Relaxed crystal structures

ThPdSn (Pnma), relaxed in r2SCAN:
{"group": "Pnma", "cell": {"a": 7.567, "b": 4.694, "c": 8.016}, "sites": [["Th", "4c", 0.011, 0.25, 0.7064], ["Pd", "4c", 0.3033, 0.25, 0.4182], ["Sn", "4c", 0.201, 0.25, 0.0906]]}

Li2ThTe3 (Fddd), relaxed in r2SCAN:
{"group": "Fddd", "origin": 2, "cell": {"a": 8.696, "b": 12.442, "c": 26.632}, "sites": [["Th", "16g", 0.125, 0.125, 0.7078], ["Li", "16g", 0.125, 0.125, 0.0382], ["Li", "16g", 0.125, 0.125, 0.8696], ["Te", "16e", 0.8801, 0.125, 0.125], ["Te", "32h", 0.6215, 0.3761, 0.0413]]}

Li8Th3HfTe12 (C2), relaxed in r2SCAN:
{"group": "C2", "cell": {"a": 8.643, "b": 26.322, "c": 7.542, "beta": 125.57}, "sites": [["Hf", "2a", 0, 0.7088, 0], ["Th", "2a", 0, 0.5467, 0], ["Th", "2b", 0, 0.2888, 0.5], ["Th", "2b", 0, 0.4578, 0.5], ["Li", "2a", 0, 0.0375, 0], ["Li", "2a", 0, 0.2103, 0], ["Li", "2b", 0, 0.9619, 0.5], ["Li", "2b", 0, 0.7877, 0.5], ["Li", "2a", 0, 0.8678, 0], ["Li", "2a", 0, 0.3857, 0], ["Li", "2b", 0, 0.1308, 0.5], ["Li", "2b", 0, 0.6217, 0.5], ["Te", "4c", 0.2466, 0.6317, 0.0011], ["Te", "4c", 0.2477, 0.8739, 0.5059], ["Te", "4c", 0.2425, 0.043, 0.4916], ["Te", "4c", 0.2304, 0.707, 0.4752], ["Te", "4c", 0.7568, 0.9602, 0.0073], ["Te", "4c", 0.2387, 0.7857, 0.9932]]}

Li8Th3ZrTe12 (C2), relaxed in r2SCAN:
{"group": "C2", "cell": {"a": 8.643, "b": 26.334, "c": 7.544, "beta": 125.51}, "sites": [["Zr", "2a", 0, 0.7088, 0], ["Th", "2a", 0, 0.5464, 0], ["Th", "2b", 0, 0.2889, 0.5], ["Th", "2b", 0, 0.4578, 0.5], ["Li", "2a", 0, 0.0377, 0], ["Li", "2a", 0, 0.2101, 0], ["Li", "2b", 0, 0.9619, 0.5], ["Li", "2b", 0, 0.788, 0.5], ["Li", "2a", 0, 0.8679, 0], ["Li", "2a", 0, 0.3849, 0], ["Li", "2b", 0, 0.1306, 0.5], ["Li", "2b", 0, 0.6215, 0.5], ["Te", "4c", 0.2476, 0.631, 0.0007], ["Te", "4c", 0.2468, 0.874, 0.5044], ["Te", "4c", 0.2426, 0.043, 0.492], ["Te", "4c", 0.232, 0.7071, 0.4784], ["Te", "4c", 0.7565, 0.9599, 0.0069], ["Te", "4c", 0.2408, 0.7862, 0.9939]]}

Na8Th3ZrTe12 (C2), relaxed in r2SCAN:
{"group": "C2", "cell": {"a": 9.065, "b": 27.099, "c": 7.906, "beta": 125.89}, "sites": [["Zr", "2a", 0, 0.7095, 0], ["Th", "2a", 0, 0.5443, 0], ["Th", "2b", 0, 0.2886, 0.5], ["Th", "2b", 0, 0.4591, 0.5], ["Na", "2a", 0, 0.0473, 0], ["Na", "2a", 0, 0.2061, 0], ["Na", "2b", 0, 0.956, 0.5], ["Na", "2b", 0, 0.7931, 0.5], ["Na", "2a", 0, 0.8746, 0], ["Na", "2a", 0, 0.375, 0], ["Na", "2b", 0, 0.1259, 0.5], ["Na", "2b", 0, 0.6256, 0.5], ["Te", "4c", 0.2283, 0.6306, 0.0003], ["Te", "4c", 0.2642, 0.8741, 0.5022], ["Te", "4c", 0.2569, 0.0395, 0.5106], ["Te", "4c", 0.23, 0.7106, 0.4609], ["Te", "4c", 0.7425, 0.9632, 0.9883], ["Te", "4c", 0.2425, 0.7838, 0.0112]]}

Li8Th3ZrTe12 (P2), relaxed in r2SCAN:
{"group": "P2", "cell": {"a": 7.558, "b": 13.141, "c": 7.462, "beta": 109.61}, "sites": [["Zr", "1a", 0, 0.167, 0], ["Th", "1a", 0, 0.8417, 0], ["Th", "1c", 0.5, 0.6642, 0], ["Th", "1c", 0.5, 0.3261, 0], ["Li", "1a", 0, 0.4951, 0], ["Li", "1c", 0.5, 0.0007, 0], ["Li", "1b", 0, 0, 0.5], ["Li", "1b", 0, 0.3239, 0.5], ["Li", "1b", 0, 0.6734, 0.5], ["Li", "1d", 0.5, 0.5074, 0.5], ["Li", "1d", 0.5, 0.1696, 0.5], ["Li", "1d", 0.5, 0.8197, 0.5], ["Te", "2e", 0.2435, 0.0109, 0.2502], ["Te", "2e", 0.2394, 0.3222, 0.2463], ["Te", "2e", 0.7666, 0.1626, 0.2458], ["Te", "2e", 0.246, 0.6671, 0.2532], ["Te", "2e", 0.7492, 0.4965, 0.261], ["Te", "2e", 0.7478, 0.8349, 0.2565]]}

Li8Th3ZrTe12 (P2), relaxed in r2SCAN:
{"group": "P2", "cell": {"a": 7.694, "b": 13.235, "c": 7.434, "beta": 86.19}, "sites": [["Zr", "1a", 0, 0.1684, 0], ["Th", "1a", 0, 0.8372, 0], ["Th", "1c", 0.5, 0.6643, 0], ["Th", "1c", 0.5, 0.3279, 0], ["Li", "1a", 0, 0.4971, 0], ["Li", "1c", 0.5, -0.0027, 0], ["Li", "2e", 0.1909, 0.0003, 0.5979], ["Li", "2e", 0.1934, 0.3304, 0.5976], ["Li", "2e", 0.195, 0.6637, 0.602], ["Te", "2e", 0.1461, 0.0112, 0.2282], ["Te", "2e", 0.1441, 0.324, 0.2276], ["Te", "2e", 0.6703, 0.165, 0.2312], ["Te", "2e", 0.1496, 0.6651, 0.2365], ["Te", "2e", 0.6455, 0.4965, 0.2433], ["Te", "2e", 0.6502, 0.8315, 0.2439]]}
